Relaxed structures: P4/nmm HfSiS(001) on Immm LiC(011)

2 cells of HfSiS(001) on 2 of LiC(011), with [100] along [100]; the film is strained by +2.1% and +1.9% in the plane and −1.1% along its normal. The learned potential PET-MAD placed the film on the substrate, for up to three pairs of terminations. DFT then relaxed up to 6 Å on each side of the interface, with the rest of the substrate held and the rest of the film rigid, and the same atoms of each slab alone.

The interface (24 C, 8 Hf, 24 Li, 8 S and 8 Si atoms), relaxed in r2SCAN+rVV10:
72
Lattice="3.5818 0 0 0 7.1802 0 0 0 50.4" pbc="T T F"
Li 3.581 1.251 7.244
Li 1.79 4.841 7.244
C 3.58 3.341 7.624
C 1.79 6.931 7.624
C 1.792 0.633 8.507
C 0.001 4.223 8.507
Li 1.794 2.765 8.986
Li 0.003 6.355 8.986
Li 1.789 0.87 10.698
Li 3.58 4.46 10.698
C 1.787 3.019 11.177
C 3.578 6.609 11.177
C 0 0.268 12.101
C 1.791 3.858 12.101
Li 0 2.406 12.568
Li 1.791 5.997 12.568
Li 0 0.515 14.276
Li 1.791 4.105 14.276
C 0 2.654 14.743
C 1.791 6.244 14.743
C 0 3.493 15.672
C 1.791 7.083 15.672
Li 1.791 2.041 16.139
Li 0 5.631 16.139
Li 1.791 0.149 17.847
Li 0 3.74 17.847
C 1.791 2.288 18.314
C 0 5.878 18.314
C 1.791 3.127 19.244
C 0 6.718 19.244
Li 0 1.676 19.711
Li 1.791 5.266 19.711
Li 1.791 3.374 21.419
Li 0 6.965 21.419
C 0 1.923 21.886
C 1.791 5.513 21.886
C 3.572 2.758 22.816
C 1.803 6.352 22.813
Li 1.783 1.313 23.299
Li 0.01 4.898 23.294
Li 3.533 3.001 24.996
Li 1.847 6.598 24.994
C 1.764 1.549 25.485
C 0.031 5.119 25.473
C 0.134 6.014 26.341
C 1.656 2.412 26.386
Li 3.523 0.898 26.78
Li 1.857 4.492 26.782
S 2.775 0.837 29.174
S 2.732 4.433 29.168
Hf 0.967 2.635 30.08
Hf 0.96 6.226 30.09
Si 0.966 0.841 32.212
Si 2.756 2.636 32.203
Si 0.962 4.43 32.212
Si 2.754 6.226 32.207
Hf 2.754 0.842 34.35
Hf 2.754 4.432 34.35
S 0.964 2.636 35.215
S 0.964 6.227 35.215
S 2.754 0.841 37.127
S 2.754 4.431 37.127
Hf 0.963 2.636 37.992
Hf 0.963 6.226 37.992
Si 0.961 0.842 40.104
Si 2.752 2.638 40.106
Si 0.961 4.432 40.104
Si 2.752 6.228 40.106
Hf 2.755 0.842 42.212
Hf 2.755 4.432 42.212
S 0.963 2.638 43.16
S 0.963 6.228 43.16

The slab of Immm LiC(011) alone (24 C and 24 Li atoms), relaxed in r2SCAN+rVV10:
48
Lattice="3.5818 0 0 0 7.1802 0 0 0 33.6" pbc="T T F"
Li 3.581 1.251 7.055
Li 1.79 4.841 7.055
C 3.58 3.341 7.434
C 1.79 6.931 7.434
C 1.792 0.633 8.317
C 0.001 4.223 8.317
Li 1.794 2.765 8.797
Li 0.003 6.355 8.797
Li 1.789 0.87 10.509
Li 3.58 4.46 10.509
C 1.787 3.019 10.988
C 3.578 6.609 10.988
C 0 0.268 11.911
C 1.791 3.858 11.911
Li 0 2.406 12.378
Li 1.791 5.997 12.378
Li 0 0.515 14.087
Li 1.791 4.105 14.087
C 0 2.654 14.554
C 1.791 6.244 14.554
C 0 3.493 15.483
C 1.791 7.083 15.483
Li 1.791 2.041 15.95
Li 0 5.631 15.95
Li 1.791 0.149 17.658
Li 0 3.74 17.658
C 1.791 2.288 18.125
C 0 5.878 18.125
C 1.791 3.127 19.054
C 0 6.718 19.054
Li 0 1.676 19.521
Li 1.791 5.266 19.521
Li 1.791 3.374 21.23
Li 0 6.965 21.23
C 0 1.923 21.697
C 1.791 5.513 21.697
C 0 2.761 22.624
C 1.791 6.351 22.624
Li 1.792 1.312 23.099
Li 0.001 4.902 23.099
Li 0.002 3.018 24.799
Li 1.793 6.608 24.799
C 1.793 1.543 25.29
C 0.002 5.133 25.29
C 1.793 2.442 26.16
C 0.002 6.032 26.16
Li 0.002 0.929 26.552
Li 1.793 4.519 26.552

The strained slab of P4/nmm HfSiS(001) alone (8 Hf, 8 S and 8 Si atoms), relaxed in r2SCAN+rVV10:
24
Lattice="3.5818 0 0 0 7.1802 0 0 0 28" pbc="T T F"
S 2.763 0.839 6.961
S 2.763 4.429 6.961
Hf 0.972 2.634 7.922
Hf 0.972 6.224 7.922
Si 0.972 0.839 10.042
Si 2.763 2.633 10.037
Si 0.972 4.429 10.042
Si 2.763 6.223 10.037
Hf 2.763 0.838 12.18
Hf 2.763 4.428 12.18
S 0.972 2.633 13.045
S 0.972 6.223 13.045
S 2.762 0.838 14.956
S 2.762 4.428 14.956
Hf 0.972 2.633 15.821
Hf 0.972 6.223 15.821
Si 0.969 0.838 17.933
Si 2.76 2.635 17.935
Si 0.969 4.428 17.933
Si 2.76 6.225 17.935
Hf 2.763 0.839 20.041
Hf 2.763 4.429 20.041
S 0.972 2.634 20.989
S 0.972 6.224 20.989
